Relaxed structures from a DFT study of an adlayer of Al(CH3) on Mo(111)

They can include metastable forms and reference structures, such as a clean host or a free molecule. Learned potentials proposed many of the starting structures, and made any amorphous part.

A slab (Al13C13H39Mo84), relaxed in rev-vdW-DF2 with the first 42 atoms held:
149
Lattice="11.7814 0 0 -5.8907 10.203 0 0 0 30" pbc="T T F"
Mo 9.257 0.486 6
Mo 1.683 1.943 6
Mo 5.891 3.401 6
Mo -1.683 4.859 6
Mo 2.525 6.316 6
Mo 6.732 7.774 6
Mo -0.841 9.231 6
Mo 6.732 0.972 6.909
Mo -0.841 2.429 6.909
Mo 3.366 3.887 6.909
Mo 7.574 5.344 6.909
Mo 0 6.802 6.909
Mo 4.208 8.26 6.909
Mo -3.366 9.717 6.909
Mo 0 0 7.818
Mo 4.208 1.458 7.818
Mo 8.415 2.915 7.818
Mo 0.842 4.373 7.818
Mo 5.049 5.83 7.818
Mo -2.525 7.288 7.818
Mo 1.683 8.745 7.818
Mo 9.257 0.486 8.727
Mo 1.683 1.943 8.727
Mo 5.891 3.401 8.727
Mo -1.683 4.859 8.727
Mo 2.525 6.316 8.727
Mo 6.732 7.774 8.727
Mo -0.841 9.231 8.727
Mo 6.732 0.972 9.636
Mo -0.841 2.429 9.636
Mo 3.366 3.887 9.636
Mo 7.574 5.344 9.636
Mo 0 6.802 9.636
Mo 4.208 8.26 9.636
Mo -3.366 9.717 9.636
Mo 0 0 10.545
Mo 4.208 1.458 10.545
Mo 8.415 2.915 10.545
Mo 0.842 4.373 10.545
Mo 5.049 5.83 10.545
Mo -2.525 7.288 10.545
Mo 1.683 8.745 10.545
Mo 9.252 0.485 11.478
Mo 1.697 1.949 11.463
Mo 5.891 3.407 11.474
Mo -1.679 4.847 11.455
Mo 2.521 6.315 11.469
Mo 6.729 7.777 11.452
Mo -0.844 9.232 11.472
Mo 6.726 0.973 12.369
Mo -0.831 2.412 12.378
Mo 3.373 3.894 12.386
Mo 7.582 5.333 12.366
Mo -0.003 6.793 12.364
Mo 4.198 8.251 12.38
Mo -3.364 9.722 12.374
Mo 0.01 0 13.281
Mo 4.234 1.474 13.31
Mo 8.408 2.904 13.325
Mo 0.856 4.359 13.316
Mo 5.042 5.846 13.31
Mo -2.535 7.271 13.279
Mo 1.65 8.754 13.307
Mo 9.212 0.452 14.145
Mo 1.72 1.954 14.116
Mo -1.669 4.806 14.086
Mo 2.498 6.345 14.122
Mo 6.73 7.766 14.062
Mo -0.842 9.248 14.136
Mo 5.886 3.402 14.16
Mo -0.841 2.372 15.117
Mo -0.029 6.774 15.116
Mo 6.759 0.998 15.167
Mo 3.407 3.927 15.192
Mo 7.541 5.288 15.178
Mo 4.17 8.324 15.153
Mo -3.31 9.716 15.153
Mo -2.546 7.194 15.799
Mo 5.832 10.193 15.849
Mo 5.091 5.881 15.939
Mo 8.434 2.848 15.966
Mo 0.926 4.397 16.015
Mo 4.225 1.487 16.088
Mo 1.55 8.717 16.112
Al 1.731 1.887 16.713
Al -1.641 4.83 16.695
Al 2.658 6.364 16.741
Al 6.834 7.951 16.659
Al 9.255 0.359 16.893
Al -1.057 9.14 16.855
Al 5.985 3.48 16.953
Al 6.528 0.817 17.761
Al 3.425 3.729 17.798
Al 7.918 5.789 17.79
Al 0.253 6.638 17.75
H 0.336 3.915 17.993
H 0.16 0.153 18.104
H 8.878 2.779 18.124
C 4.376 6.683 18.055
H 4.544 7.765 18.15
C -5.263 9.349 18.136
C 0.755 2.873 18.182
H -0.134 2.25 18.338
C 9.341 3.787 18.315
Al 3.719 0.666 18.541
H -4.248 9.492 18.523
H 5.165 6.159 18.608
H -1.702 7.88 18.564
Al 2.369 8.825 18.59
H 3.494 6.472 18.699
H -1.482 3.572 18.811
H 10.102 1.282 18.873
H 5.949 8.809 18.91
C 6.006 3.634 19.02
C -1.798 8.869 19.041
C 9.604 0.328 19.111
H 1.279 2.982 19.138
H 8.716 4.209 19.116
H 7.001 3.342 19.381
H 5.834 4.652 19.38
H -2.801 8.784 19.486
H 5.295 2.999 19.561
C -0.234 6.191 19.644
H 4.494 9.903 19.555
C 3.081 4.353 19.665
H 2.207 5.018 19.663
H -1.314 6.011 19.741
C 7.648 6.289 19.713
C 6.514 0.761 19.794
H 8.908 0.595 19.918
H 6.75 6.908 19.868
H -1.076 8.909 19.869
H 0.274 5.268 19.963
H -3.275 6.891 20.041
H 3.922 4.905 20.101
H 5.535 1.028 20.216
H 7.221 1.491 20.211
H 0.858 9.982 20.227
C 3.038 1.082 20.385
H 1.986 1.408 20.381
H 2.853 3.531 20.352
H 7.57 5.433 20.398
H 0.028 6.982 20.36
C 2.585 8.058 20.419
H 2.214 7.032 20.537
H 3.661 8.044 20.659
H 3.614 1.848 20.923
H 3.09 0.163 20.99
H 2.099 8.671 21.195

A slab (Al14C14H42Mo84), relaxed in rev-vdW-DF2 with the first 42 atoms held:
154
Lattice="11.7814 0 0 -5.8907 10.203 0 0 0 30" pbc="T T F"
Mo 9.257 0.486 6
Mo 1.683 1.943 6
Mo 5.891 3.401 6
Mo -1.683 4.859 6
Mo 2.525 6.316 6
Mo 6.732 7.774 6
Mo -0.841 9.231 6
Mo 6.732 0.972 6.909
Mo -0.841 2.429 6.909
Mo 3.366 3.887 6.909
Mo 7.574 5.344 6.909
Mo 0 6.802 6.909
Mo 4.208 8.26 6.909
Mo -3.366 9.717 6.909
Mo 0 0 7.818
Mo 4.208 1.458 7.818
Mo 8.415 2.915 7.818
Mo 0.842 4.373 7.818
Mo 5.049 5.83 7.818
Mo -2.525 7.288 7.818
Mo 1.683 8.745 7.818
Mo 9.257 0.486 8.727
Mo 1.683 1.943 8.727
Mo 5.891 3.401 8.727
Mo -1.683 4.859 8.727
Mo 2.525 6.316 8.727
Mo 6.732 7.774 8.727
Mo -0.841 9.231 8.727
Mo 6.732 0.972 9.636
Mo -0.841 2.429 9.636
Mo 3.366 3.887 9.636
Mo 7.574 5.344 9.636
Mo 0 6.802 9.636
Mo 4.208 8.26 9.636
Mo -3.366 9.717 9.636
Mo 0 0 10.545
Mo 4.208 1.458 10.545
Mo 8.415 2.915 10.545
Mo 0.842 4.373 10.545
Mo 5.049 5.83 10.545
Mo -2.525 7.288 10.545
Mo 1.683 8.745 10.545
Mo 9.254 0.487 11.477
Mo 1.68 1.936 11.453
Mo 5.892 3.401 11.457
Mo -1.685 4.863 11.451
Mo 2.525 6.317 11.485
Mo 6.727 7.776 11.464
Mo -0.829 9.226 11.457
Mo 6.731 0.963 12.383
Mo -0.843 2.424 12.37
Mo 3.368 3.884 12.353
Mo 7.565 5.343 12.359
Mo 0.001 6.799 12.371
Mo 4.2 8.259 12.382
Mo -3.366 9.713 12.363
Mo 4.217 1.442 13.288
Mo 8.417 2.924 13.296
Mo 0.84 4.367 13.28
Mo 5.033 5.836 13.307
Mo -2.532 7.296 13.303
Mo 1.691 8.737 13.328
Mo 5.886 10.198 13.344
Mo 1.7 1.937 14.094
Mo 5.916 3.394 14.087
Mo -1.705 4.845 14.083
Mo 6.711 7.77 14.133
Mo -0.854 9.236 14.101
Mo 9.223 0.496 14.151
Mo 2.521 6.315 14.174
Mo -0.852 2.427 15.139
Mo 3.366 3.842 15.094
Mo 7.559 5.389 15.142
Mo -0.005 6.803 15.133
Mo 6.759 0.966 15.165
Mo 4.203 8.279 15.227
Mo -3.386 9.691 15.196
Mo 0.004 0.062 15.863
Mo 4.175 1.43 15.949
Mo 0.808 4.39 15.891
Mo 5.01 5.757 15.903
Mo -2.602 7.297 15.932
Mo 1.685 8.593 16.009
Mo 8.394 2.971 16.072
Al 5.772 3.278 16.702
Al -1.689 4.999 16.704
Al -0.797 9.24 16.696
Al 9.265 0.477 16.837
Al 1.676 2.077 16.792
Al 6.55 7.785 16.87
Al 3.081 4.658 17.601
Al 0.954 6.34 17.698
Al 3.626 7.362 17.678
Al -0.776 2.755 17.76
Al 7.256 5.089 17.756
Al -3.342 10.053 17.791
C -2.09 6.574 18.121
H 1.598 8.916 18.1
C 4.848 2.089 18.17
C 0.546 9.312 18.201
H -1.262 7.218 18.429
H 6.57 0.152 18.501
Al 8.089 2.151 18.493
H -3.022 6.985 18.522
H 5.382 1.245 18.603
H 3.857 2.138 18.627
H 5.337 2.976 18.656
H -1.934 5.67 18.755
H 4.415 10.064 18.803
C 6.587 8.105 18.864
C 9.346 0.373 18.977
H 0.197 8.75 19.076
H 6.119 9.077 19.075
H -2.155 8.581 19.31
H 5.986 7.352 19.383
H -4.225 8.097 19.372
C 3.164 4.261 19.547
H 2.778 9.861 19.453
C -0.561 2.952 19.74
H 2.682 3.294 19.742
C 7.379 5.191 19.749
C 0.483 6.372 19.679
C 3.653 7.563 19.686
C -2.449 9.569 19.686
H 9.616 1.107 19.752
H 0.394 3.472 19.909
H -0.102 5.468 19.899
H -1.54 10.155 19.864
H 4.186 4.212 19.952
H 8.128 4.494 20.149
H 2.614 5 20.138
H 7.641 6.187 20.125
H 3.989 6.617 20.136
H -0.108 7.217 20.062
H 2.649 7.777 20.079
H 4.314 8.349 20.058
H -1.349 3.572 20.203
H 6.409 4.923 20.2
Al 1.918 0.814 20.349
H -0.536 2.004 20.292
C 7.348 2.063 20.343
H 1.381 6.324 20.303
H 6.471 2.693 20.535
H 7.081 1.02 20.58
H -2.866 9.28 20.677
H 5.358 10.036 20.901
H 8.129 2.358 21.066
H 4.096 2.07 21.204
C -5.45 10.197 21.377
C 3.108 1.785 21.586
H -5.115 9.216 21.758
H 2.634 2.681 22.012
H 0.284 0.651 22.25
H 3.256 1.065 22.415

A slab (Al14C14H42Mo84), relaxed in rev-vdW-DF2 with the first 42 atoms held:
154
Lattice="11.7814 0 0 -5.8907 10.203 0 0 0 30" pbc="T T F"
Mo 9.257 0.486 6
Mo 1.683 1.943 6
Mo 5.891 3.401 6
Mo -1.683 4.859 6
Mo 2.525 6.316 6
Mo 6.732 7.774 6
Mo -0.841 9.231 6
Mo 6.732 0.972 6.909
Mo -0.841 2.429 6.909
Mo 3.366 3.887 6.909
Mo 7.574 5.344 6.909
Mo 0 6.802 6.909
Mo 4.208 8.26 6.909
Mo -3.366 9.717 6.909
Mo 0 0 7.818
Mo 4.208 1.458 7.818
Mo 8.415 2.915 7.818
Mo 0.842 4.373 7.818
Mo 5.049 5.83 7.818
Mo -2.525 7.288 7.818
Mo 1.683 8.745 7.818
Mo 9.257 0.486 8.727
Mo 1.683 1.943 8.727
Mo 5.891 3.401 8.727
Mo -1.683 4.859 8.727
Mo 2.525 6.316 8.727
Mo 6.732 7.774 8.727
Mo -0.841 9.231 8.727
Mo 6.732 0.972 9.636
Mo -0.841 2.429 9.636
Mo 3.366 3.887 9.636
Mo 7.574 5.344 9.636
Mo 0 6.802 9.636
Mo 4.208 8.26 9.636
Mo -3.366 9.717 9.636
Mo 0 0 10.545
Mo 4.208 1.458 10.545
Mo 8.415 2.915 10.545
Mo 0.842 4.373 10.545
Mo 5.049 5.83 10.545
Mo -2.525 7.288 10.545
Mo 1.683 8.745 10.545
Mo -0.838 9.239 11.444
Mo 9.262 0.491 11.471
Mo 1.681 1.943 11.475
Mo 5.896 3.398 11.468
Mo -1.685 4.856 11.485
Mo 2.52 6.314 11.451
Mo 6.731 7.774 11.455
Mo 6.735 0.984 12.389
Mo -0.843 2.421 12.373
Mo 3.365 3.874 12.39
Mo 7.565 5.338 12.372
Mo -0.006 6.796 12.359
Mo 4.205 8.259 12.353
Mo -3.374 9.708 12.361
Mo 4.205 1.461 13.295
Mo 8.439 2.923 13.312
Mo 0.825 4.353 13.31
Mo 5.044 5.815 13.281
Mo -2.532 7.289 13.284
Mo 1.681 8.757 13.288
Mo -5.885 10.201 13.307
Mo 9.278 0.499 14.134
Mo 2.526 6.299 14.075
Mo 6.711 7.777 14.099
Mo -0.846 9.244 14.066
Mo 1.659 1.92 14.168
Mo 5.895 3.408 14.159
Mo -1.693 4.843 14.168
Mo 6.766 1.013 15.147
Mo 7.55 5.351 15.138
Mo 0.029 6.81 15.095
Mo 4.184 8.248 15.072
Mo -3.361 9.746 15.145
Mo -0.802 2.389 15.181
Mo 3.353 3.873 15.163
Mo 4.178 1.473 15.9
Mo -2.53 7.265 15.87
Mo 1.731 8.733 15.893
Mo 8.396 2.96 16.037
Mo 0.743 4.392 15.97
Mo 4.979 5.799 15.987
Mo 5.888 10.062 16.125
Al -0.814 9.112 16.639
Al 2.448 6.269 16.674
Al 9.328 0.622 16.807
Al 6.722 7.563 16.767
Al 1.543 1.884 16.896
Al 5.857 3.426 16.861
Al -1.214 3.326 17.638
Al 8.526 5.255 17.604
Al -0.608 6.321 17.643
Al 4.167 8.177 17.699
Al -3.298 9.213 17.748
H 4.081 1.297 18.014
C 1.881 4.798 18.038
H 1.599 9.024 18.045
C 0.562 9.442 18.045
C 4.857 2.103 18.116
H 2.805 4.223 18.129
H 6.564 0.306 18.209
H 2.126 5.743 18.589
Al 0.212 0.431 18.689
H 5.615 1.614 18.738
Al 7.967 2.46 18.702
H 1.125 4.392 18.712
H 2.588 2.621 18.754
H 4.384 2.857 18.755
Al 5.082 5.649 18.844
H 0.119 8.987 18.943
C 1.769 1.955 19.043
H 9.27 0.128 19.361
C -2.887 5.65 19.529
C 0.042 6.684 19.512
H 1.026 7.164 19.532
H 2.282 1.201 19.649
C 3.45 8.013 19.575
H 2.444 8.442 19.614
C -2.659 9.353 19.641
C 8.55 0.856 19.748
H 1.163 2.57 19.715
C -1.101 3.098 19.652
H -3.056 6.713 19.715
H 6.862 7.565 19.663
H -1.859 5.428 19.813
H -2.116 8.423 19.846
H -1.946 10.183 19.772
H -0.353 3.814 20.031
H 3.363 6.987 19.954
H 7.663 0.294 20.071
H -0.837 2.119 20.064
H 0.141 5.76 20.101
C 6.197 6.79 20.069
H -0.643 7.331 20.077
H 9.744 3.376 20.156
H 8.256 5.072 20.198
C 6.962 3.183 20.288
H 6.375 4.104 20.256
C 4 4.729 20.321
H 4.064 8.563 20.294
H 3.977 3.631 20.36
H 2.954 5.058 20.404
H -3.437 9.444 20.409
C 0.024 0.044 20.64
H 6.28 2.38 20.618
H 8.998 1.288 20.655
H 6.796 6.158 20.735
H 5.463 7.283 20.718
H 6.28 9.241 20.884
H 10.778 0.113 21.016
H 7.699 3.303 21.102
H 0.632 0.766 21.207
H 4.51 5.054 21.244

A slab (Al14C14H42Mo84), relaxed in rev-vdW-DF2 with the first 42 atoms held:
154
Lattice="11.7814 0 0 -5.8907 10.203 0 0 0 30" pbc="T T F"
Mo 9.257 0.486 6
Mo 1.683 1.943 6
Mo 5.891 3.401 6
Mo -1.683 4.859 6
Mo 2.525 6.316 6
Mo 6.732 7.774 6
Mo -0.841 9.231 6
Mo 6.732 0.972 6.909
Mo -0.841 2.429 6.909
Mo 3.366 3.887 6.909
Mo 7.574 5.344 6.909
Mo 0 6.802 6.909
Mo 4.208 8.26 6.909
Mo -3.366 9.717 6.909
Mo 0 0 7.818
Mo 4.208 1.458 7.818
Mo 8.415 2.915 7.818
Mo 0.842 4.373 7.818
Mo 5.049 5.83 7.818
Mo -2.525 7.288 7.818
Mo 1.683 8.745 7.818
Mo 9.257 0.486 8.727
Mo 1.683 1.943 8.727
Mo 5.891 3.401 8.727
Mo -1.683 4.859 8.727
Mo 2.525 6.316 8.727
Mo 6.732 7.774 8.727
Mo -0.841 9.231 8.727
Mo 6.732 0.972 9.636
Mo -0.841 2.429 9.636
Mo 3.366 3.887 9.636
Mo 7.574 5.344 9.636
Mo 0 6.802 9.636
Mo 4.208 8.26 9.636
Mo -3.366 9.717 9.636
Mo 0 0 10.545
Mo 4.208 1.458 10.545
Mo 8.415 2.915 10.545
Mo 0.842 4.373 10.545
Mo 5.049 5.83 10.545
Mo -2.525 7.288 10.545
Mo 1.683 8.745 10.545
Mo 6.727 7.779 11.448
Mo -0.831 9.238 11.446
Mo 9.263 0.486 11.482
Mo 1.679 1.946 11.477
Mo 5.895 3.4 11.461
Mo -1.68 4.854 11.483
Mo 2.517 6.314 11.456
Mo 6.738 0.976 12.39
Mo -0.845 2.418 12.383
Mo 3.365 3.88 12.386
Mo 7.57 5.339 12.351
Mo -0.001 6.794 12.365
Mo 4.203 8.262 12.372
Mo -3.375 9.713 12.354
Mo 11.771 0.002 13.325
Mo 4.209 1.46 13.288
Mo 8.445 2.913 13.295
Mo 0.82 4.356 13.325
Mo 5.028 5.832 13.276
Mo -2.524 7.289 13.262
Mo 1.692 8.749 13.308
Mo 5.897 3.4 14.132
Mo 2.535 6.306 14.102
Mo 6.697 7.792 14.067
Mo -0.854 9.231 14.069
Mo 9.282 0.496 14.187
Mo 1.658 1.93 14.155
Mo -1.691 4.846 14.169
Mo 7.538 5.354 15.033
Mo 6.764 1.009 15.14
Mo 3.361 3.868 15.147
Mo 0.01 6.801 15.123
Mo -3.351 9.733 15.111
Mo -0.806 2.399 15.226
Mo 4.181 8.267 15.224
Mo 4.176 1.459 15.893
Mo -2.56 7.255 15.875
Mo 1.698 8.74 15.886
Mo 8.391 2.956 15.995
Mo 0.725 4.419 15.996
Mo 5.018 5.788 15.967
Mo 5.91 10.089 16.153
Al -0.847 9.09 16.647
Al 2.463 6.261 16.702
Al 6.741 7.605 16.677
Al 1.605 1.907 16.843
Al 5.855 3.393 16.812
Al 9.369 0.612 16.946
Al -1.3 3.522 17.616
Al 8.226 5.243 17.562
Al -0.843 6.28 17.677
Al -3.353 9.29 17.714
Al 4.27 7.871 17.889
H 4.17 1.274 18.037
H 1.622 9.207 17.954
C 4.854 2.158 18.133
C 1.938 4.954 18.132
C 0.522 9.382 18.066
H 1.14 4.18 18.16
H 2.896 4.469 18.335
H 6.323 0.224 18.37
Al 8.028 2.322 18.496
H 2.571 2.694 18.62
Al 0.299 0.602 18.719
H 4.296 2.893 18.717
H 5.633 1.777 18.808
Al 5.6 5.658 18.768
H 0.252 8.743 18.914
H 1.684 5.608 18.972
H 3.628 9.842 18.962
C 8.937 0.547 19.15
C 1.817 2.041 19.068
H 1.993 7.753 19.359
C 3.071 7.665 19.526
H 6.977 7.812 19.52
H 8.037 0.167 19.648
C -1.048 3.333 19.628
C 7.864 5.508 19.576
C 5.921 7.545 19.637
H 5.406 8.512 19.581
C -2.684 9.329 19.605
H 2.416 1.353 19.678
H 1.267 2.707 19.742
C -0.558 6.529 19.667
H -1.777 9.953 19.679
H -3.45 6.48 19.766
H 9.525 1.085 19.899
H -0.209 3.986 19.907
H 8.571 4.731 19.891
H 3.258 6.666 19.936
H -2.389 8.302 19.852
H -0.824 2.344 20.037
H -0.51 7.575 19.996
H 0.328 6.034 20.088
H -1.903 3.689 20.219
H -1.419 6.09 20.192
C 4.682 4.715 20.308
H 3.587 4.797 20.265
H 7.069 5.399 20.33
H 3.342 8.372 20.324
C 7.365 2.527 20.379
H 4.897 3.649 20.441
H -3.378 9.664 20.383
H 6.769 1.635 20.642
H 6.761 3.399 20.621
C 0.044 0.273 20.7
H 5.75 7.253 20.69
H 4.94 10.134 21.017
H 8.235 2.522 21.056
H -5.136 9.716 21.053
H 4.993 5.221 21.24
H 0.271 1.198 21.254

A slab (Al14C14H42Mo84), relaxed in rev-vdW-DF2 with the first 42 atoms held:
154
Lattice="11.7814 0 0 -5.8907 10.203 0 0 0 30" pbc="T T F"
Mo 9.257 0.486 6
Mo 1.683 1.943 6
Mo 5.891 3.401 6
Mo -1.683 4.859 6
Mo 2.525 6.316 6
Mo 6.732 7.774 6
Mo -0.841 9.231 6
Mo 6.732 0.972 6.909
Mo -0.841 2.429 6.909
Mo 3.366 3.887 6.909
Mo 7.574 5.344 6.909
Mo 0 6.802 6.909
Mo 4.208 8.26 6.909
Mo -3.366 9.717 6.909
Mo 0 0 7.818
Mo 4.208 1.458 7.818
Mo 8.415 2.915 7.818
Mo 0.842 4.373 7.818
Mo 5.049 5.83 7.818
Mo -2.525 7.288 7.818
Mo 1.683 8.745 7.818
Mo 9.257 0.486 8.727
Mo 1.683 1.943 8.727
Mo 5.891 3.401 8.727
Mo -1.683 4.859 8.727
Mo 2.525 6.316 8.727
Mo 6.732 7.774 8.727
Mo -0.841 9.231 8.727
Mo 6.732 0.972 9.636
Mo -0.841 2.429 9.636
Mo 3.366 3.887 9.636
Mo 7.574 5.344 9.636
Mo 0 6.802 9.636
Mo 4.208 8.26 9.636
Mo -3.366 9.717 9.636
Mo 0 0 10.545
Mo 4.208 1.458 10.545
Mo 8.415 2.915 10.545
Mo 0.842 4.373 10.545
Mo 5.049 5.83 10.545
Mo -2.525 7.288 10.545
Mo 1.683 8.745 10.545
Mo -0.831 9.234 11.45
Mo 9.262 0.49 11.481
Mo 1.681 1.944 11.472
Mo 5.894 3.401 11.459
Mo -1.679 4.856 11.484
Mo 2.516 6.311 11.454
Mo 6.727 7.777 11.459
Mo 6.74 0.973 12.384
Mo -0.842 2.423 12.377
Mo 3.367 3.881 12.383
Mo 7.568 5.342 12.356
Mo -0.006 6.795 12.363
Mo 4.198 8.266 12.367
Mo -3.373 9.713 12.357
Mo 4.217 1.455 13.289
Mo 8.439 2.921 13.293
Mo 0.828 4.356 13.32
Mo 5.028 5.838 13.28
Mo -2.53 7.281 13.273
Mo 1.699 8.745 13.302
Mo 5.88 10.196 13.32
Mo 1.668 1.931 14.135
Mo 5.905 3.395 14.101
Mo 2.527 6.311 14.086
Mo 6.689 7.786 14.104
Mo -0.847 9.221 14.074
Mo 9.281 0.502 14.179
Mo -1.699 4.849 14.168
Mo 6.783 0.982 15.146
Mo 7.537 5.36 15.093
Mo -0.005 6.798 15.12
Mo -3.358 9.716 15.087
Mo -0.807 2.401 15.192
Mo 3.334 3.832 15.173
Mo 4.215 8.286 15.259
Mo 4.194 1.419 15.898
Mo 4.996 5.75 15.944
Mo -2.588 7.273 15.87
Mo 1.718 8.766 15.904
Mo 8.395 2.947 16.001
Mo 0.696 4.436 16.012
Mo -5.849 10.156 16.114
Al 5.88 3.351 16.73
Al 2.492 6.295 16.663
Al -0.801 9.067 16.673
Al 1.659 2.005 16.806
Al 6.728 7.628 16.819
Al 9.364 0.594 16.938
Al -1.283 3.418 17.617
Al 8.21 5.18 17.655
Al -0.98 6.23 17.665
Al -3.272 9.513 17.674
Al 4.404 7.885 17.92
C 5.04 1.837 18.044
H 1.708 9.036 18.005
H 0.896 4.606 18.066
C 0.6 8.954 18.136
H 5.801 1.083 18.263
Al 4.251 5.023 18.27
C 1.82 5.257 18.261
Al 8.013 2.284 18.514
H 2.645 2.804 18.529
H 4.138 1.563 18.604
H 5.386 2.716 18.645
Al 0.351 0.726 18.691
H 0.448 8.044 18.721
H 0.376 9.795 18.807
H 1.433 6.052 18.906
H 7.251 7.554 18.913
C 1.842 2.242 19.03
H 2.338 4.582 18.956
C 6.161 7.656 19.022
H 3.699 9.891 18.978
C 8.924 0.531 19.187
H 8.043 0.069 19.646
H 1.27 2.978 19.601
C -1.081 3.182 19.628
C 7.967 5.377 19.644
H 5.871 6.794 19.636
H 6.039 8.548 19.642
C -2.683 9.45 19.599
H -1.584 9.485 19.617
H 2.388 1.618 19.746
C -0.806 6.494 19.674
C 3.389 7.722 19.682
H 2.322 7.963 19.678
H -1.287 7.444 19.934
H 9.449 1.077 19.981
H -0.38 3.963 19.955
H 6.933 5.237 19.968
H -3.488 6.368 19.983
H -2.985 8.485 20.03
H -0.721 2.248 20.065
H 0.198 6.522 20.125
H 3.493 6.715 20.104
H 9.76 3.383 20.158
C 4.273 4.484 20.207
H 8.565 4.653 20.204
H -1.357 5.714 20.209
H 2.856 0.018 20.29
C 7.184 2.455 20.332
H 4.359 3.397 20.349
H 3.881 8.386 20.41
H 6.608 1.535 20.53
H 6.522 3.303 20.511
C 0.196 0.297 20.665
H 3.346 4.794 20.714
H 5.103 4.949 20.76
H -4.972 9.731 20.971
H 5.095 10.156 20.992
H 7.979 2.496 21.095
H 0.439 1.197 21.254

A slab (Al15C15H45Mo84), relaxed in rev-vdW-DF2 with the first 42 atoms held:
159
Lattice="11.7814 0 0 -5.8907 10.203 0 0 0 30" pbc="T T F"
Mo 9.257 0.486 6
Mo 1.683 1.943 6
Mo 5.891 3.401 6
Mo -1.683 4.859 6
Mo 2.525 6.316 6
Mo 6.732 7.774 6
Mo -0.841 9.231 6
Mo 6.732 0.972 6.909
Mo -0.841 2.429 6.909
Mo 3.366 3.887 6.909
Mo 7.574 5.344 6.909
Mo 0 6.802 6.909
Mo 4.208 8.26 6.909
Mo -3.366 9.717 6.909
Mo 0 0 7.818
Mo 4.208 1.458 7.818
Mo 8.415 2.915 7.818
Mo 0.842 4.373 7.818
Mo 5.049 5.83 7.818
Mo -2.525 7.288 7.818
Mo 1.683 8.745 7.818
Mo 9.257 0.486 8.727
Mo 1.683 1.943 8.727
Mo 5.891 3.401 8.727
Mo -1.683 4.859 8.727
Mo 2.525 6.316 8.727
Mo 6.732 7.774 8.727
Mo -0.841 9.231 8.727
Mo 6.732 0.972 9.636
Mo -0.841 2.429 9.636
Mo 3.366 3.887 9.636
Mo 7.574 5.344 9.636
Mo 0 6.802 9.636
Mo 4.208 8.26 9.636
Mo -3.366 9.717 9.636
Mo 0 0 10.545
Mo 4.208 1.458 10.545
Mo 8.415 2.915 10.545
Mo 0.842 4.373 10.545
Mo 5.049 5.83 10.545
Mo -2.525 7.288 10.545
Mo 1.683 8.745 10.545
Mo -1.681 4.857 11.443
Mo 9.263 0.485 11.48
Mo 1.681 1.938 11.472
Mo 5.895 3.405 11.471
Mo 2.534 6.314 11.476
Mo 6.717 7.78 11.473
Mo -0.83 9.239 11.453
Mo 6.736 0.969 12.394
Mo -0.846 2.42 12.362
Mo 3.381 3.875 12.392
Mo 7.557 5.347 12.357
Mo 0.005 6.795 12.37
Mo 4.207 8.261 12.395
Mo -3.38 9.715 12.356
Mo -2.544 7.303 13.246
Mo 4.213 1.468 13.295
Mo 8.421 2.913 13.286
Mo 0.857 4.363 13.269
Mo 5.035 5.839 13.325
Mo 1.719 8.739 13.293
Mo 5.865 10.19 13.34
Mo 1.675 1.926 14.132
Mo 5.9 3.391 14.146
Mo -1.711 4.884 14.063
Mo 2.566 6.291 14.148
Mo 6.694 7.796 14.146
Mo -0.854 9.207 14.072
Mo 9.274 0.491 14.161
Mo -0.001 6.801 15.045
Mo 6.76 0.949 15.14
Mo -0.813 2.447 15.098
Mo 7.573 5.367 15.058
Mo -3.408 9.739 15.066
Mo 3.342 3.867 15.243
Mo 4.231 8.262 15.364
Mo 4.18 1.342 15.926
Mo 0.793 4.325 15.854
Mo 1.7 8.648 15.893
Mo 8.418 2.962 16.049
Mo -2.598 7.319 15.964
Mo 5.114 5.77 16.077
Mo -0.027 0.081 16.28
Al -1.708 4.937 16.651
Al -0.77 9.083 16.651
Al 9.072 0.475 16.83
Al 5.833 3.255 16.794
Al 1.761 2.058 16.851
Al 2.627 6.242 16.854
Al 6.756 7.758 16.866
Al -1.186 2.43 17.695
Al 7.568 5.162 17.694
Al -3.201 9.666 17.659
H 0.847 4.547 17.844
C -0.146 5.108 17.941
H 4.258 1.268 17.965
H 0.123 6.165 18.036
H 1.68 8.626 18.043
Al 4.594 8.235 18.098
C 0.573 8.752 18.113
C 5.161 1.931 18.214
Al -1.988 7.036 18.418
H 2.763 3.061 18.474
Al 4.365 5.171 18.477
H 5.845 1.166 18.624
Al 7.719 2.276 18.606
H 0.253 7.867 18.672
H 2.89 9.785 18.657
H 0.432 9.607 18.783
Al 0.619 0.87 18.927
H -0.425 4.76 18.938
C 2.378 5.942 19.003
H 1.636 6.746 18.955
H -4.322 7.812 18.98
C 2.019 2.508 19.072
H 4.761 2.488 19.07
C 8.442 0.492 19.173
C 6.378 7.869 19.152
H 1.857 5.042 19.331
H 1.395 3.276 19.536
H -1.485 9.437 19.615
C -2.55 9.713 19.597
C -1.13 2.826 19.719
C 7.884 5.402 19.675
H 9.3 0.778 19.786
H -1.944 3.563 19.784
H 2.985 6.264 19.85
H 6.127 6.995 19.759
H 6.264 8.75 19.794
H 7.693 0.099 19.875
H 2.609 2.051 19.876
C 3.812 8.275 19.983
H 3.299 0.501 20.059
H 8.604 4.692 20.089
H 6.915 5.165 20.131
H -3.64 6.385 20.078
H 2.729 8.286 20.137
H -0.252 3.318 20.152
C -1.297 6.883 20.3
H -3.077 9.028 20.271
H 10.377 2.03 20.413
C 4.55 4.556 20.366
H 4.218 9.185 20.442
H -0.317 7.357 20.461
C 7.318 2.547 20.583
H 5.26 3.751 20.562
H -1.198 5.822 20.578
H 4.237 7.441 20.56
H 3.561 4.224 20.717
H 6.529 1.81 20.822
C 0.519 0.55 20.904
H 7.03 3.494 21.036
H 4.838 5.406 21.01
H -1.989 7.335 21.025
H 8.218 2.209 21.123
H 11.308 0.253 21.272
H -4.654 10.004 21.264
H 0.77 1.503 21.399
